Relaxed structures: F-43m InP(100) on I4/m Ba2CaWO6(001)

2 cells of InP(100) on 1 of Ba2CaWO6(001), with [001] along [100]; the film is strained by +0.7% and +0.7% in the plane and −0.8% along its normal. The learned potential PET-MAD placed the film on the substrate, for up to three pairs of terminations. DFT then relaxed up to 6 Å on each side of the interface, with the rest of the substrate held and the rest of the film rigid, and the same atoms of each slab alone.

The interface (10 Ba, 5 Ca, 16 In, 30 O, 16 P and 5 W atoms), relaxed in r2SCAN+rVV10:
82
Lattice="5.9248 0 0 0 5.9248 0 0 0 56" pbc="T T F"
Ca 2.965 2.96 6.671
O 1.341 1.306 6.841
O 4.62 1.337 6.851
O 1.31 4.583 6.857
O 4.59 4.616 6.858
W 0.003 0 7.059
Ba 2.967 0 8.836
Ba 0.004 2.962 8.833
O 0.006 0.006 8.865
O 2.962 2.955 9.023
O 4.269 1.552 10.988
O 1.556 1.654 10.986
W 2.962 2.96 10.959
O 4.37 4.267 10.979
O 1.655 4.366 10.982
Ca 0 5.922 11.065
O 2.962 2.962 12.907
Ba 2.962 0 13.082
Ba 0 2.962 13.082
O 0 0 13.256
W 0 0 15.177
O 1.396 1.32 15.177
O 4.605 1.396 15.177
Ca 2.962 2.962 15.177
O 1.32 4.529 15.177
O 4.529 4.605 15.177
O 0 0 17.099
Ba 2.962 0 17.273
Ba 0 2.962 17.273
O 2.962 2.962 17.447
Ca 0 0 19.368
O 1.566 1.643 19.368
O 4.282 1.566 19.368
W 2.962 2.962 19.368
O 4.359 4.282 19.368
O 1.643 4.359 19.368
O 2.957 2.965 21.291
Ba 2.964 0 21.432
Ba 0.002 2.964 21.438
O 0.018 5.907 21.638
O 4.731 1.52 23.539
O 4.408 4.724 23.545
O 1.525 1.189 23.555
Ca 2.965 2.957 23.579
O 1.2 4.402 23.606
W 0.002 5.921 23.58
O 5.888 0.032 25.45
Ba 5.919 2.937 25.581
Ba 2.975 5.919 25.571
O 3.006 2.921 25.874
In 2.979 2.943 27.969
P 1.295 1.269 28.56
P 4.654 4.626 28.561
In 0.012 2.947 30.102
In 2.975 5.91 30.101
P 4.449 1.473 31.567
P 1.501 4.422 31.567
In 2.975 2.948 33.024
In 0.013 5.91 33.024
P 1.494 1.467 34.484
P 4.457 4.429 34.484
In 0.013 2.948 35.944
In 2.975 5.91 35.944
P 4.457 1.467 37.403
P 1.494 4.429 37.403
In 2.975 2.948 38.863
In 0.013 5.91 38.863
P 1.494 1.467 40.323
P 4.457 4.429 40.323
In 0.013 2.948 41.782
In 2.975 5.91 41.782
P 4.457 1.467 43.242
P 1.494 4.429 43.242
In 2.975 2.948 44.702
In 0.013 5.91 44.702
P 1.49 1.462 46.153
P 4.462 4.435 46.154
In 0.014 2.949 47.628
In 2.974 5.912 47.63
P 4.253 1.674 49.17
P 1.699 4.226 49.171
In 0.007 5.906 49.367

The strained slab of F-43m InP(100) alone (16 In and 16 P atoms), relaxed in r2SCAN+rVV10:
32
Lattice="5.9248 0 0 0 5.9248 0 0 0 34.56" pbc="T T F"
In 2.979 2.947 6.712
P 1.298 1.266 6.955
P 4.66 4.628 6.956
In 0.017 2.947 8.508
In 2.978 5.909 8.508
P 4.459 1.466 9.985
P 1.501 4.424 9.985
In 2.979 2.944 11.443
In 0.017 5.906 11.443
P 1.498 1.463 12.903
P 4.46 4.425 12.903
In 0.017 2.944 14.363
In 2.979 5.906 14.363
P 4.46 1.463 15.822
P 1.498 4.425 15.822
In 2.979 2.944 17.282
In 0.017 5.906 17.282
P 1.498 1.463 18.742
P 4.46 4.425 18.742
In 0.017 2.944 20.202
In 2.979 5.906 20.202
P 4.46 1.463 21.661
P 1.498 4.425 21.661
In 2.979 2.944 23.121
In 0.017 5.906 23.121
P 1.493 1.458 24.572
P 4.465 4.431 24.573
In 0.018 2.945 26.047
In 2.978 5.908 26.049
P 4.257 1.67 27.589
P 1.703 4.223 27.59
In 0.011 5.902 27.787

The interface (10 Ba, 5 Ca, 16 In, 30 O, 16 P and 5 W atoms), relaxed in r2SCAN+rVV10:
82
Lattice="5.9248 0 0 0 5.9248 0 0 0 56" pbc="T T F"
O 0.256 5.586 6.654
Ba 5.882 3.109 6.944
O 2.94 3.073 7.006
Ba 2.755 5.876 6.956
Ca 5.881 0.01 8.881
O 4.087 1.411 8.858
O 1.399 1.8 8.874
W 2.94 2.955 8.92
O 4.487 4.112 8.986
O 1.785 4.493 9.04
O 2.957 2.867 10.851
Ba 2.966 0.006 11.075
Ba 0.012 2.97 11.067
O 5.916 0.013 11.212
W 0 0 13.131
O 1.396 1.32 13.131
O 4.605 1.396 13.131
Ca 2.962 2.962 13.131
O 1.32 4.529 13.131
O 4.529 4.605 13.131
O 0 0 15.052
Ba 2.962 0 15.227
Ba 0 2.962 15.227
O 2.962 2.962 15.401
Ca 0 0 17.322
O 1.566 1.643 17.322
O 4.282 1.566 17.322
W 2.962 2.962 17.322
O 4.359 4.282 17.322
O 1.643 4.359 17.322
O 2.962 2.962 19.243
Ba 2.962 0 19.418
Ba 0 2.962 19.418
O 0 0 19.592
O 4.485 4.614 21.437
O 4.616 1.408 21.507
Ca 2.947 2.947 21.46
O 1.282 4.492 21.51
W 5.902 5.904 21.528
O 1.4 1.28 21.595
O 5.822 5.828 23.45
Ba 5.884 2.965 23.613
Ba 2.967 5.881 23.615
O 3.124 3.12 23.695
O 1.595 1.609 25.361
W 2.895 2.895 25.5
O 4.274 1.63 25.567
O 1.645 4.288 25.562
Ca 0.025 0.024 25.802
O 4.293 4.279 25.922
In 4.306 4.314 28.064
P 2.607 2.617 28.477
P 0.044 0.055 28.689
In 4.227 1.329 30.082
In 1.318 4.238 30.082
P 5.729 2.794 31.555
P 2.783 5.741 31.555
In 1.301 1.312 33.014
In 4.263 4.275 33.014
P 2.782 2.794 34.474
P 5.744 5.756 34.474
In 4.263 1.312 35.934
In 1.301 4.275 35.934
P 5.744 2.794 37.394
P 2.782 5.756 37.394
In 1.301 1.312 38.853
In 4.263 4.275 38.853
P 2.782 2.794 40.313
P 5.744 5.756 40.313
In 4.263 1.312 41.773
In 1.301 4.275 41.773
P 5.744 2.794 43.233
P 2.782 5.756 43.233
In 1.301 1.312 44.692
In 4.263 4.275 44.692
P 2.777 2.789 46.143
P 5.749 5.762 46.144
In 4.262 1.314 47.62
In 1.302 4.276 47.619
P 5.541 3.001 49.161
P 2.987 5.553 49.162
In 1.295 1.308 49.358

The interface (10 Ba, 5 Ca, 16 In, 30 O, 16 P and 5 W atoms), relaxed in r2SCAN+rVV10:
82
Lattice="5.9248 0 0 0 5.9248 0 0 0 57.6" pbc="T T F"
Ca 2.965 2.96 6.612
O 1.341 1.306 6.782
O 4.62 1.337 6.791
O 1.31 4.583 6.798
O 4.59 4.616 6.799
W 0.003 0 7
O 0.006 0.006 8.806
Ba 2.967 0 8.777
Ba 0.004 2.962 8.774
O 2.962 2.955 8.964
O 4.269 1.552 10.928
O 1.556 1.654 10.927
W 2.962 2.96 10.9
O 4.37 4.267 10.919
O 1.655 4.366 10.922
Ca 0 5.922 11.006
O 2.962 2.962 12.848
Ba 2.962 0 13.022
Ba 0 2.962 13.022
O 0 0 13.197
W 0 0 15.118
O 1.396 1.32 15.118
O 4.605 1.396 15.118
Ca 2.962 2.962 15.118
O 1.32 4.529 15.118
O 4.529 4.605 15.118
O 0 0 17.039
Ba 2.962 0 17.213
Ba 0 2.962 17.213
O 2.962 2.962 17.387
Ca 0 0 19.309
O 1.566 1.643 19.309
O 4.282 1.566 19.309
W 2.962 2.962 19.309
O 4.359 4.282 19.309
O 1.643 4.359 19.309
O 2.937 2.941 21.231
Ba 2.951 0.007 21.385
Ba 0.003 2.966 21.389
O 0.135 0.061 21.587
O 4.478 4.665 23.326
O 4.698 1.478 23.473
Ca 2.986 2.959 23.485
W 0.005 5.914 23.529
O 1.284 4.462 23.555
O 1.478 1.254 23.683
O 5.735 5.809 25.387
Ba 0.011 2.945 25.55
Ba 3.002 5.869 25.556
O 3.254 3.166 25.786
P 2.774 2.696 27.325
In 1.358 4.753 28.71
In 4.788 1.327 28.758
P 3.103 0.03 30.197
P 0.173 3.003 30.2
In 1.655 1.533 31.669
In 4.583 4.463 31.658
P 0.157 0.037 33.135
P 3.12 2.999 33.135
In 4.601 1.518 34.595
In 1.639 4.48 34.595
P 3.12 0.037 36.055
P 0.157 2.999 36.055
In 1.639 1.518 37.515
In 4.601 4.48 37.515
P 0.157 0.037 38.974
P 3.12 2.999 38.974
In 4.601 1.518 40.434
In 1.639 4.48 40.434
P 3.12 0.037 41.894
P 0.157 2.999 41.894
In 1.639 1.518 43.353
In 4.601 4.48 43.353
P 0.157 0.037 44.813
P 3.12 2.999 44.813
In 4.584 1.538 46.27
In 1.656 4.461 46.266
P 3.12 0.033 47.751
P 0.154 3.007 47.751
In 1.298 1.177 49.134
In 4.947 4.826 49.15
P 0.14 0.073 50.966

The strained slab of F-43m InP(100) alone (16 In and 16 P atoms), relaxed in r2SCAN+rVV10:
32
Lattice="5.9248 0 0 0 5.9248 0 0 0 38.4" pbc="T T F"
P 2.94 2.817 7.215
In 4.294 1.899 9.004
In 2.025 4.168 9.007
P 3.165 0.049 10.414
P 0.175 3.036 10.414
In 1.633 1.505 11.88
In 4.619 4.492 11.906
P 0.167 0.035 13.355
P 3.129 2.998 13.355
In 4.61 1.516 14.815
In 1.648 4.479 14.815
P 3.129 0.035 16.275
P 0.167 2.998 16.275
In 1.648 1.516 17.735
In 4.61 4.479 17.735
P 0.167 0.035 19.194
P 3.129 2.998 19.194
In 4.61 1.516 20.654
In 1.648 4.479 20.654
P 3.129 0.035 22.114
P 0.167 2.998 22.114
In 1.648 1.516 23.574
In 4.61 4.479 23.574
P 0.167 0.035 25.033
P 3.129 2.998 25.033
In 4.593 1.536 26.49
In 1.665 4.459 26.486
P 3.129 0.031 27.971
P 0.164 3.005 27.971
In 1.307 1.176 29.354
In 4.956 4.825 29.37
P 0.149 0.071 31.186
